Relaxed crystal structures

TaSeS (P63mc), relaxed in LDA:
{"group": "P6_3mc", "cell": {"a": 3.33, "c": 11.948}, "sites": [["Ta", "2a", 0, 0, 0.25], ["S", "2b", "1/3", "2/3", 0.3756], ["Se", "2b", "1/3", "2/3", 0.1069]]}

NbSeS (P63mc), relaxed in LDA:
{"group": "P6_3mc", "cell": {"a": 3.335, "c": 11.797}, "sites": [["Nb", "2a", 0, 0, 0.25], ["S", "2b", "1/3", "2/3", 0.3772], ["Se", "2b", "1/3", "2/3", 0.1047]]}

AcTeSe (P4/nmm), relaxed in LDA:
{"group": "P4/nmm", "origin": 2, "cell": {"a": 4.426, "c": 8.948}, "sites": [["Te", "2a", 0.75, 0.25, 0], ["Ac", "2c", 0.25, 0.25, 0.2923], ["Se", "2c", 0.25, 0.25, 0.6378]]}

TaSeS (P3m1), relaxed in LDA:
{"group": "P3m1", "cell": {"a": 3.349, "c": 5.911}, "sites": [["Ta", "1a", 0, 0, 0], ["S", "1b", "1/3", "2/3", 0.2531], ["Se", "1c", "2/3", "1/3", 0.7143]]}

TaSeS (P3m1), relaxed in LDA:
{"group": "P3m1", "cell": {"a": 3.338, "c": 17.744}, "sites": [["Ta", "1a", 0, 0, 0], ["S", "1b", "1/3", "2/3", 0.0842], ["Se", "1b", "1/3", "2/3", 0.9041], ["Ta", "1a", 0, 0, 0.3355], ["Se", "1c", "2/3", "1/3", 0.2398], ["S", "1c", "2/3", "1/3", 0.4201], ["Ta", "1a", 0, 0, 0.6659], ["Se", "1b", "1/3", "2/3", 0.5703], ["S", "1c", "2/3", "1/3", 0.7502]]}
